Relaxed structures: P6322 BaAl2O4(0001) on P-3m1 La2O3(0001)

4 cells of BaAl2O4(0001) on 7 of La2O3(0001), with [1-210] along [5-4-10]; the film is strained by +0.1% and +0.1% in the plane and +0.0% along its normal. The learned potential PET-MAD placed the film on the substrate, for up to three pairs of terminations. DFT then relaxed up to 6 Å on each side of the interface, with the rest of the substrate held and the rest of the film rigid, and the same atoms of each slab alone.

The interface (40 Al, 20 Ba, 42 La and 143 O atoms), relaxed in r2SCAN+rVV10:
245
Lattice="-1.9621 10.1951 0 -7.8482 -6.7967 0 0 0 51.84" pbc="T T F"
O -7.849 -4.535 6.57
O -5.888 -1.136 6.57
O -1.963 -1.136 6.57
O -7.849 2.262 6.57
O -3.925 2.262 6.57
O -5.887 5.66 6.57
O -1.963 5.66 6.57
La -7.851 -2.271 7.198
La -3.927 -2.271 7.198
La -5.889 1.127 7.198
La -1.965 1.127 7.198
La -7.851 4.525 7.198
La -3.927 4.525 7.198
La -1.965 7.924 7.198
O -7.846 -6.79 8.733
O -5.883 -3.392 8.733
O -7.846 0.007 8.733
O -3.921 0.007 8.733
O -5.883 3.405 8.733
O -1.959 3.405 8.733
O -3.921 6.803 8.733
La -7.851 -4.533 10.227
La -5.889 -1.135 10.227
La -1.965 -1.135 10.227
La -7.851 2.263 10.227
La -3.927 2.263 10.227
La -5.889 5.662 10.227
La -1.965 5.662 10.227
O -7.846 -2.265 10.9
O -3.922 -2.265 10.9
O -5.884 1.134 10.9
O -1.96 1.134 10.9
O -7.846 4.532 10.9
O -3.922 4.532 10.9
O -1.96 7.93 10.9
O -7.848 -4.531 12.666
O -5.886 -1.133 12.666
O -1.962 -1.133 12.666
O -7.848 2.266 12.666
O -3.924 2.266 12.666
O -5.886 5.664 12.666
O -1.962 5.664 12.666
La -7.848 -2.266 13.325
La -3.924 -2.266 13.325
La -5.886 1.133 13.325
La -1.962 1.133 13.325
La -7.848 4.531 13.325
La -3.924 4.531 13.325
La -1.962 7.929 13.325
O -5.886 -3.398 14.815
O -7.848 0 14.815
O -3.924 0 14.815
O 0 0 14.815
O -5.886 3.398 14.815
O -1.962 3.398 14.815
O -3.924 6.797 14.815
La -7.848 -4.531 16.306
La -5.886 -1.133 16.306
La -1.962 -1.133 16.306
La -7.848 2.266 16.306
La -3.924 2.266 16.306
La -5.886 5.664 16.306
La -1.962 5.664 16.306
O -7.848 -2.266 16.964
O -3.924 -2.266 16.964
O -5.886 1.133 16.964
O -1.962 1.133 16.964
O -7.848 4.531 16.964
O -3.924 4.531 16.964
O -1.962 7.929 16.964
O -5.879 -1.176 18.698
O -7.839 2.342 18.75
O -5.881 5.619 18.707
O -1.984 5.686 18.682
O -7.781 -4.473 18.756
O -3.974 2.199 18.822
O -1.995 -1.063 19.214
La -4 -2.336 19.43
La -5.978 1.018 19.429
La -3.87 4.507 19.416
La -7.843 4.579 19.415
La -1.871 7.882 19.409
La -7.894 -2.17 19.52
La -1.906 1.345 19.468
O -7.945 0.077 20.538
O -1.956 3.523 20.656
O -7.695 -6.472 21.028
O -3.96 6.469 20.975
O -5.244 -3.419 21.161
O -4.471 -0.28 21.261
O -5.944 3.32 21.255
La -1.91 -1.108 21.886
O -7.734 -2.268 22.236
O -2.301 1.142 22.274
La -8.036 2.555 22.447
O -1.97 7.969 22.389
La -4.393 1.882 22.546
La -5.643 5.585 22.489
La -1.833 5.722 22.456
La -8.259 -4.466 22.626
La -5.638 -1.545 22.895
O -3.647 4.264 23.258
O -8.156 4.807 23.308
O -3.131 -2.339 23.415
O -6.472 0.713 23.405
O -8.345 2.082 24.82
Al -5.963 -4.712 24.928
Al -2.71 -1.488 24.948
O -8.466 -0.847 24.936
Al -7.448 0.593 24.897
O -1.521 3.265 24.867
Al -3.249 3.668 24.88
O -6.173 5.437 24.892
O -6.548 -3.029 25.012
O -1.294 -0.428 24.973
O -4.245 2.221 24.98
O -4.254 -0.65 25.06
Al -8.145 -2.474 25.575
Al -9.518 2.962 25.742
Al -4.721 0.802 25.883
O -6.902 -5.621 26.062
O -3.627 4.803 26.125
Al -4.991 5.89 26.075
O -4.427 7.526 26.184
O -6.422 0.656 26.292
O -8.246 -2.518 27.353
O -9.46 2.398 27.419
O -4.042 0.844 27.472
Ba -1.469 1.527 27.535
Ba -6.525 3.159 27.542
O -5.867 5.746 27.544
Ba -2.222 6.577 27.529
Ba -5.292 -2.008 27.556
Al -8.325 -2.534 29.151
Al -4.393 0.864 29.188
Al -9.345 2.554 29.174
Al -5.413 5.94 29.217
O -7.937 -4.172 29.68
O -5.05 -3.767 29.68
O -7.124 -1.373 29.679
O -4.013 -0.774 29.68
O -1.126 -0.369 29.68
O -8.918 0.925 29.68
O -6.031 1.331 29.68
O -3.2 2.026 29.679
O -8.105 3.725 29.679
O -4.994 4.324 29.68
O -2.107 4.729 29.68
O -4.181 7.123 29.679
Al -6.377 -4.803 30.157
Al -2.453 -1.405 30.157
Al -7.358 0.294 30.157
Al -3.434 3.693 30.157
O -6.378 -4.804 31.896
Ba -5.397 -1.971 31.896
O -2.454 -1.405 31.896
O -7.359 0.294 31.896
Ba -1.473 1.428 31.896
Ba -6.378 3.127 31.896
O -3.435 3.692 31.896
Ba -2.454 6.525 31.896
Al -6.378 -4.803 33.636
Al -2.454 -1.405 33.636
Al -7.359 0.294 33.636
Al -3.435 3.693 33.636
O -7.594 -5.968 34.113
O -6.78 -3.168 34.113
O -3.67 -2.57 34.113
O -8.575 -0.87 34.113
O -5.743 -0.176 34.114
O -2.856 0.23 34.113
O -7.761 1.929 34.113
O -4.651 2.528 34.113
O -1.819 3.223 34.114
O -6.724 4.922 34.114
O -3.837 5.327 34.113
O -2.8 8.32 34.114
Al -8.34 -2.537 34.59
Al -4.416 0.861 34.59
Al -9.322 2.56 34.59
Al -5.397 5.959 34.59
O -8.34 -2.538 36.33
Ba -5.396 -1.97 36.33
O -4.416 0.86 36.33
Ba -1.472 1.428 36.33
O -9.321 2.559 36.33
Ba -6.378 3.127 36.33
O -5.397 5.958 36.33
Ba -2.454 6.525 36.33
Al -8.339 -2.538 38.069
Al -4.415 0.861 38.069
Al -9.32 2.56 38.069
Al -5.396 5.958 38.069
O -7.937 -4.172 38.547
O -5.05 -3.767 38.547
O -7.124 -1.373 38.546
O -4.013 -0.774 38.547
O -1.126 -0.369 38.547
O -8.918 0.925 38.547
O -6.031 1.331 38.547
O -3.2 2.026 38.546
O -8.105 3.725 38.546
O -4.994 4.324 38.547
O -2.107 4.729 38.547
O -4.181 7.123 38.546
Al -6.377 -4.803 39.024
Al -2.453 -1.405 39.024
Al -7.358 0.294 39.024
Al -3.434 3.693 39.024
O -6.374 -4.807 40.764
Ba -5.398 -1.971 40.764
O -2.45 -1.409 40.764
O -7.355 0.29 40.764
Ba -1.474 1.428 40.764
Ba -6.379 3.127 40.764
O -3.431 3.688 40.764
Ba -2.455 6.525 40.764
Al -6.382 -4.804 42.505
Al -2.458 -1.405 42.505
Al -7.363 0.294 42.505
Al -3.439 3.692 42.505
O -7.601 -5.974 42.98
O -6.789 -3.164 42.976
O -3.677 -2.575 42.98
O -8.582 -0.876 42.98
O -5.743 -0.176 42.989
O -2.865 0.234 42.976
O -7.77 1.934 42.976
O -4.658 2.522 42.98
O -1.819 3.222 42.989
O -6.724 4.922 42.989
O -3.846 5.332 42.976
O -2.8 8.32 42.989
Al -8.343 -2.537 43.562
Al -4.419 0.861 43.562
Al -9.324 2.56 43.562
Al -5.4 5.959 43.562
Ba -5.402 -1.974 45.03
Ba -1.478 1.424 45.03
Ba -6.383 3.123 45.03
Ba -2.459 6.521 45.03
O -8.334 -2.535 45.292
O -4.41 0.864 45.292
O -9.315 2.563 45.292
O -5.391 5.961 45.292

The strained slab of P6322 BaAl2O4(0001) alone (40 Al, 20 Ba and 80 O atoms), relaxed in r2SCAN+rVV10:
140
Lattice="-1.9621 10.1951 0 -7.8482 -6.7967 0 0 0 33.6" pbc="T T F"
Al -6.371 -4.794 6.706
Al -2.447 -1.396 6.705
Al -7.353 0.304 6.706
Al -3.428 3.701 6.706
O -7.568 -5.959 6.896
O -6.783 -3.177 6.916
O -3.644 -2.561 6.894
O -8.549 -0.861 6.896
O -5.747 -0.15 6.911
O -2.859 0.22 6.915
O -7.764 1.92 6.915
O -4.625 2.537 6.895
O -1.822 3.248 6.907
O -6.727 4.948 6.909
O -3.84 5.318 6.917
O -2.803 8.346 6.908
Al -8.335 -2.526 7.333
Al -4.411 0.873 7.333
Al -9.316 2.572 7.333
Al -5.392 5.97 7.333
O -8.339 -2.516 9.084
Ba -5.39 -1.957 9.082
O -4.413 0.884 9.084
Ba -1.467 1.442 9.082
O -9.32 2.581 9.084
Ba -6.372 3.14 9.082
O -5.396 5.982 9.084
Ba -2.448 6.539 9.082
Al -8.336 -2.519 10.823
Al -4.412 0.88 10.823
Al -9.317 2.579 10.823
Al -5.393 5.978 10.823
O -7.934 -4.153 11.302
O -5.047 -3.748 11.303
O -7.121 -1.353 11.301
O -4.01 -0.754 11.302
O -1.123 -0.349 11.303
O -8.915 0.945 11.302
O -6.028 1.35 11.303
O -3.197 2.045 11.301
O -8.102 3.744 11.301
O -4.991 4.343 11.302
O -2.104 4.748 11.303
O -4.178 7.143 11.301
Al -6.373 -4.784 11.78
Al -2.449 -1.386 11.78
Al -7.354 0.314 11.78
Al -3.43 3.712 11.78
O -6.375 -4.784 13.519
Ba -5.393 -1.951 13.519
O -2.451 -1.386 13.519
O -7.356 0.313 13.519
Ba -1.469 1.447 13.519
Ba -6.374 3.146 13.519
O -3.432 3.711 13.519
Ba -2.45 6.545 13.519
Al -6.375 -4.784 15.259
Al -2.451 -1.385 15.259
Al -7.356 0.314 15.259
Al -3.432 3.712 15.259
O -7.591 -5.949 15.736
O -6.777 -3.149 15.736
O -3.667 -2.55 15.736
O -8.572 -0.851 15.736
O -5.74 -0.156 15.736
O -2.853 0.249 15.736
O -7.758 1.949 15.736
O -4.648 2.547 15.736
O -1.816 3.242 15.736
O -6.721 4.941 15.736
O -3.834 5.347 15.736
O -2.797 8.34 15.736
Al -8.337 -2.518 16.213
Al -4.413 0.88 16.213
Al -9.318 2.58 16.213
Al -5.394 5.978 16.213
O -8.337 -2.519 17.952
Ba -5.393 -1.951 17.953
O -4.413 0.879 17.952
Ba -1.469 1.447 17.953
O -9.318 2.579 17.952
Ba -6.374 3.147 17.953
O -5.394 5.977 17.952
Ba -2.45 6.545 17.953
Al -8.336 -2.518 19.692
Al -4.412 0.88 19.692
Al -9.317 2.579 19.692
Al -5.393 5.978 19.692
O -7.934 -4.153 20.17
O -5.047 -3.748 20.17
O -7.121 -1.353 20.169
O -4.01 -0.754 20.17
O -1.123 -0.349 20.17
O -8.915 0.945 20.17
O -6.028 1.35 20.17
O -3.197 2.045 20.169
O -8.102 3.744 20.169
O -4.991 4.343 20.17
O -2.104 4.748 20.17
O -4.178 7.143 20.169
Al -6.373 -4.784 20.647
Al -2.449 -1.386 20.647
Al -7.354 0.314 20.647
Al -3.43 3.712 20.647
O -6.371 -4.788 22.387
Ba -5.395 -1.951 22.387
O -2.447 -1.39 22.387
O -7.352 0.31 22.387
Ba -1.471 1.447 22.387
Ba -6.376 3.146 22.387
O -3.428 3.708 22.387
Ba -2.452 6.545 22.387
Al -6.379 -4.784 24.127
Al -2.455 -1.386 24.127
Al -7.36 0.313 24.127
Al -3.436 3.711 24.127
O -7.598 -5.955 24.602
O -6.785 -3.145 24.599
O -3.674 -2.556 24.602
O -8.579 -0.857 24.602
O -5.74 -0.157 24.612
O -2.861 0.254 24.599
O -7.766 1.953 24.599
O -4.655 2.542 24.602
O -1.816 3.242 24.612
O -6.721 4.941 24.612
O -3.842 5.351 24.599
O -2.797 8.339 24.612
Al -8.34 -2.518 25.185
Al -4.416 0.881 25.185
Al -9.321 2.58 25.185
Al -5.397 5.978 25.185
Ba -5.399 -1.955 26.652
Ba -1.475 1.443 26.652
Ba -6.38 3.143 26.652
Ba -2.456 6.541 26.652
O -8.331 -2.515 26.915
O -4.407 0.883 26.915
O -9.312 2.582 26.915
O -5.388 5.981 26.915

The interface (40 Al, 20 Ba, 42 La and 143 O atoms), relaxed in r2SCAN+rVV10:
245
Lattice="-1.9621 10.1951 0 -7.8482 -6.7967 0 0 0 53.76" pbc="T T F"
O -7.849 -4.535 7.443
O -5.888 -1.136 7.443
O -1.963 -1.136 7.443
O -7.849 2.262 7.443
O -3.925 2.262 7.443
O -5.887 5.66 7.443
O -1.963 5.66 7.443
La -7.851 -2.271 8.071
La -3.927 -2.271 8.071
La -5.889 1.127 8.071
La -1.965 1.127 8.071
La -7.851 4.525 8.071
La -3.927 4.525 8.071
La -1.965 7.924 8.071
O -7.846 -6.79 9.606
O -5.883 -3.392 9.606
O -7.846 0.007 9.606
O -3.921 0.007 9.606
O -5.883 3.405 9.606
O -1.959 3.405 9.606
O -3.921 6.803 9.606
La -7.851 -4.533 11.1
La -5.889 -1.135 11.1
La -1.965 -1.135 11.1
La -7.851 2.263 11.1
La -3.927 2.263 11.1
La -5.889 5.662 11.1
La -1.965 5.662 11.1
O -7.846 -2.265 11.774
O -3.922 -2.265 11.774
O -5.884 1.134 11.774
O -1.96 1.134 11.774
O -7.846 4.532 11.774
O -3.922 4.532 11.774
O -1.96 7.93 11.774
O -7.848 -4.531 13.539
O -5.886 -1.133 13.539
O -1.962 -1.133 13.539
O -7.848 2.266 13.539
O -3.924 2.266 13.539
O -5.886 5.664 13.539
O -1.962 5.664 13.539
La -7.848 -2.266 14.198
La -3.924 -2.266 14.198
La -5.886 1.133 14.198
La -1.962 1.133 14.198
La -7.848 4.531 14.198
La -3.924 4.531 14.198
La -1.962 7.929 14.198
O -5.886 -3.398 15.688
O -7.848 0 15.688
O -3.924 0 15.688
O 0 0 15.688
O -5.886 3.398 15.688
O -1.962 3.398 15.688
O -3.924 6.797 15.688
La -7.848 -4.531 17.179
La -5.886 -1.133 17.179
La -1.962 -1.133 17.179
La -7.848 2.266 17.179
La -3.924 2.266 17.179
La -5.886 5.664 17.179
La -1.962 5.664 17.179
O -7.848 -2.266 17.837
O -3.924 -2.266 17.837
O -5.886 1.133 17.837
O -1.962 1.133 17.837
O -7.848 4.531 17.837
O -3.924 4.531 17.837
O -1.962 7.929 17.837
O -7.889 -4.527 19.611
O -1.938 -1.1 19.609
O -3.907 2.228 19.608
O -5.884 5.665 19.564
O -5.9 -1.129 19.678
O -7.845 2.25 19.671
O -1.949 5.672 19.692
La -7.832 -2.32 20.257
La -3.873 -2.279 20.281
La -5.847 1.169 20.256
La -3.965 4.492 20.278
La -7.859 4.58 20.28
La -2.01 7.953 20.256
La -1.963 1.132 20.433
O -5.819 -3.517 21.739
O -5.827 3.514 21.731
O -4.058 6.801 21.746
O -3.886 -0.149 21.814
O -7.838 0.009 21.75
O -2.121 3.426 21.82
O -9.693 3.496 21.809
La -5.882 -1.013 23.021
La -7.942 2.211 23.023
La -1.869 5.605 22.997
La -5.882 5.662 23.22
La -7.657 -4.634 23.684
La -2.139 -1.247 23.686
La -3.905 2.473 23.684
O -7.753 -2.281 23.832
O -5.91 1.232 23.846
O -2.019 7.843 23.846
O -4.278 -2.339 24.062
O -1.948 1.124 24.061
O -7.602 4.261 24.061
O -3.803 4.873 24.055
O -7.36 -4.594 26.088
O -2.238 -1.52 26.087
O -4.074 2.702 26.089
Ba -6.148 -2.165 26.314
O -7.816 -0.005 26.321
Ba -6.785 2.519 26.315
Ba -2.674 6.421 26.309
Ba -1.938 1.122 26.688
Al -6.905 -5.035 27.75
Al -2.828 -1.692 27.755
Al -3.925 3.304 27.755
O -8.722 3.419 28.038
O -2.493 4.303 28.049
O -4.409 -0.949 28.051
Al -7.82 -0.007 28.055
O -5.505 -4.102 28.242
O -4.673 6.826 28.248
O -5.436 4.041 28.251
O -7.583 -1.674 28.575
O -6.496 1.032 28.577
O -1.534 7.418 28.574
O -1.673 -0.739 28.682
O -3.677 1.827 28.681
O -0.454 2.283 28.685
Al -5.86 5.654 28.771
Al -4.836 0.538 28.898
Al -0.992 3.932 28.897
Al -1.938 9.102 28.896
Ba -5.839 -2.29 30.614
O -4.827 0.298 30.618
O -9.579 2.435 30.616
Ba -6.833 2.85 30.616
O -1.204 4.046 30.617
O -5.861 5.657 30.554
Ba -2.941 6.214 30.611
Ba -1.934 1.125 30.699
Al -4.877 0.559 32.339
Al -0.953 3.957 32.339
Al -5.858 5.657 32.339
Al -1.934 9.055 32.339
O -7.241 -3.471 32.817
O -4.13 -2.872 32.817
O -6.204 -0.477 32.816
O -3.317 -0.072 32.817
O -0.206 0.527 32.817
O -8.222 1.627 32.817
O -5.111 2.226 32.817
O -2.28 2.921 32.816
O -7.185 4.62 32.816
O -4.298 5.025 32.817
O -1.187 5.624 32.817
O -3.261 8.019 32.816
Al -6.839 -5.105 33.294
Al -2.915 -1.707 33.294
Al -7.82 -0.008 33.294
Al -3.896 3.391 33.294
O -6.839 -5.104 35.033
Ba -5.859 -2.272 35.033
O -2.915 -1.706 35.033
O -7.82 -0.006 35.033
Ba -1.935 1.126 35.033
Ba -6.84 2.825 35.033
O -3.896 3.392 35.033
Ba -2.916 6.224 35.033
Al -6.839 -5.104 36.773
Al -2.915 -1.705 36.773
Al -7.82 -0.006 36.773
Al -3.896 3.392 36.773
O -4.476 -1.074 37.25
O -0.552 2.324 37.25
O -5.457 4.023 37.25
O -1.533 7.422 37.25
O -5.513 -4.067 37.25
O -7.586 -1.673 37.251
O -1.589 -0.668 37.25
O -6.494 1.031 37.25
O -3.662 1.725 37.251
O -8.567 3.425 37.251
O -2.57 4.429 37.25
O -4.643 6.823 37.251
Al -4.878 0.56 37.727
Al -0.953 3.959 37.727
Al -5.859 5.658 37.727
Al -1.934 9.056 37.727
Ba -5.859 -2.272 39.467
O -4.877 0.56 39.467
Ba -1.935 1.126 39.467
Ba -6.84 2.825 39.467
O -0.952 3.958 39.467
O -5.858 5.658 39.467
Ba -2.916 6.224 39.467
O -1.934 9.056 39.467
Al -4.877 0.559 41.206
Al -0.953 3.957 41.206
Al -5.858 5.657 41.206
Al -1.934 9.055 41.206
O -7.241 -3.471 41.684
O -4.13 -2.872 41.684
O -6.204 -0.477 41.683
O -3.317 -0.072 41.684
O -0.206 0.527 41.684
O -8.222 1.627 41.684
O -5.111 2.226 41.684
O -2.28 2.921 41.683
O -7.185 4.62 41.683
O -4.298 5.025 41.684
O -1.187 5.624 41.684
O -3.261 8.019 41.683
Al -6.839 -5.105 42.161
Al -2.915 -1.707 42.161
Al -7.82 -0.008 42.161
Al -3.896 3.391 42.161
O -6.839 -5.11 43.899
Ba -5.855 -2.27 43.916
O -2.915 -1.712 43.899
O -7.82 -0.012 43.899
Ba -1.931 1.129 43.916
Ba -6.836 2.828 43.916
O -3.896 3.386 43.899
Ba -2.912 6.226 43.916
Al -6.834 -5.1 45.648
Al -2.909 -1.702 45.648
Al -7.815 -0.003 45.648
Al -3.89 3.396 45.648
O -5.494 -4.08 46.066
O -7.6 -1.666 46.089
O -4.457 -1.05 46.077
O -1.57 -0.682 46.066
O -6.476 1.017 46.066
O -3.676 1.733 46.089
O -0.532 2.349 46.077
O -8.581 3.432 46.089
O -5.437 4.048 46.077
O -2.551 4.415 46.066
O -4.657 6.83 46.089
O -1.513 7.446 46.077
Al -4.871 0.566 46.296
Al -0.947 3.965 46.296
Al -5.852 5.664 46.296
Al -1.928 9.062 46.296

The strained slab of P6322 BaAl2O4(0001) alone (40 Al, 20 Ba and 80 O atoms), relaxed in r2SCAN+rVV10:
140
Lattice="-1.9621 10.1951 0 -7.8482 -6.7967 0 0 0 33.6" pbc="T T F"
O -7.019 -5.544 6.713
O -2.896 -1.705 6.742
O -7.342 0.034 6.71
O -4.17 3.771 6.712
Ba -5.766 -2.066 6.93
Ba -1.788 0.943 6.929
Ba -3.127 6.195 6.929
Ba -6.829 2.828 7.004
Al -6.844 -5.163 8.4
Al -7.754 0.01 8.399
Al -3.93 3.432 8.401
Al -2.905 -1.706 8.48
O -5.479 -4.099 8.783
O -3.69 1.719 8.789
O -1.509 7.46 8.78
O -0.529 2.328 8.95
O -7.587 -1.662 8.96
O -4.467 -1.065 9.017
O -1.572 -0.674 9.026
O -2.565 4.416 8.953
O -4.643 6.817 9.022
O -6.527 1.04 9.154
O -8.53 3.459 9.165
O -5.434 3.979 9.16
Al -0.945 3.958 9.438
Al -4.863 0.595 9.464
Al -5.884 5.643 9.465
Al -1.897 9.032 9.466
Ba -5.854 -2.275 11.207
O -4.741 0.614 11.2
Ba -1.926 1.131 11.205
Ba -6.832 2.824 11.241
O -0.946 3.952 11.189
O -5.967 5.738 11.2
Ba -2.904 6.219 11.207
O -1.937 8.906 11.201
Al -4.869 0.556 12.938
Al -0.945 3.954 12.938
Al -5.85 5.654 12.938
Al -1.926 9.052 12.938
O -7.233 -3.474 13.415
O -4.122 -2.875 13.416
O -6.196 -0.48 13.414
O -3.309 -0.075 13.415
O -0.198 0.524 13.416
O -8.214 1.624 13.415
O -5.103 2.223 13.416
O -2.272 2.918 13.414
O -7.177 4.617 13.414
O -4.29 5.022 13.415
O -1.179 5.621 13.416
O -3.253 8.016 13.414
Al -6.831 -5.108 13.893
Al -2.907 -1.71 13.893
Al -7.812 -0.011 13.893
Al -3.888 3.388 13.893
O -6.83 -5.107 15.632
Ba -5.851 -2.275 15.632
O -2.906 -1.709 15.632
O -7.811 -0.009 15.632
Ba -1.926 1.123 15.632
Ba -6.832 2.822 15.632
O -3.887 3.389 15.632
Ba -2.907 6.221 15.632
Al -6.831 -5.107 17.372
Al -2.907 -1.708 17.372
Al -7.812 -0.009 17.372
Al -3.888 3.389 17.372
O -5.504 -4.07 17.849
O -7.578 -1.676 17.849
O -4.468 -1.077 17.849
O -1.58 -0.671 17.849
O -6.485 1.028 17.849
O -3.654 1.722 17.849
O -0.543 2.321 17.849
O -8.559 3.422 17.849
O -5.448 4.02 17.849
O -2.561 4.426 17.849
O -4.635 6.82 17.849
O -1.524 7.419 17.849
Al -4.869 0.557 18.326
Al -0.945 3.956 18.326
Al -5.85 5.655 18.326
Al -1.926 9.053 18.326
Ba -5.851 -2.275 20.066
O -4.868 0.557 20.066
Ba -1.927 1.123 20.066
Ba -6.832 2.822 20.066
O -0.944 3.955 20.066
O -5.849 5.655 20.066
Ba -2.908 6.221 20.066
O -1.925 9.053 20.066
Al -4.869 0.556 21.805
Al -0.945 3.954 21.805
Al -5.85 5.654 21.805
Al -1.926 9.052 21.805
O -7.233 -3.474 22.283
O -4.122 -2.875 22.283
O -6.196 -0.48 22.282
O -3.309 -0.075 22.283
O -0.198 0.524 22.283
O -8.214 1.624 22.283
O -5.103 2.223 22.283
O -2.272 2.918 22.282
O -7.177 4.617 22.282
O -4.29 5.022 22.283
O -1.179 5.621 22.283
O -3.253 8.016 22.282
Al -6.831 -5.108 22.76
Al -2.907 -1.71 22.76
Al -7.812 -0.011 22.76
Al -3.888 3.388 22.76
O -6.83 -5.113 24.497
Ba -5.847 -2.273 24.514
O -2.906 -1.715 24.497
O -7.811 -0.015 24.497
Ba -1.923 1.126 24.514
Ba -6.828 2.825 24.514
O -3.887 3.383 24.497
Ba -2.904 6.223 24.514
Al -6.825 -5.103 26.247
Al -2.901 -1.705 26.247
Al -7.806 -0.006 26.247
Al -3.882 3.393 26.247
O -5.486 -4.083 26.665
O -7.592 -1.669 26.688
O -4.448 -1.053 26.676
O -1.562 -0.685 26.665
O -6.467 1.014 26.665
O -3.668 1.73 26.688
O -0.524 2.346 26.676
O -8.573 3.429 26.688
O -5.429 4.045 26.676
O -2.543 4.412 26.665
O -4.649 6.827 26.688
O -1.505 7.443 26.676
Al -4.863 0.563 26.895
Al -0.939 3.962 26.895
Al -5.844 5.661 26.895
Al -1.919 9.059 26.895
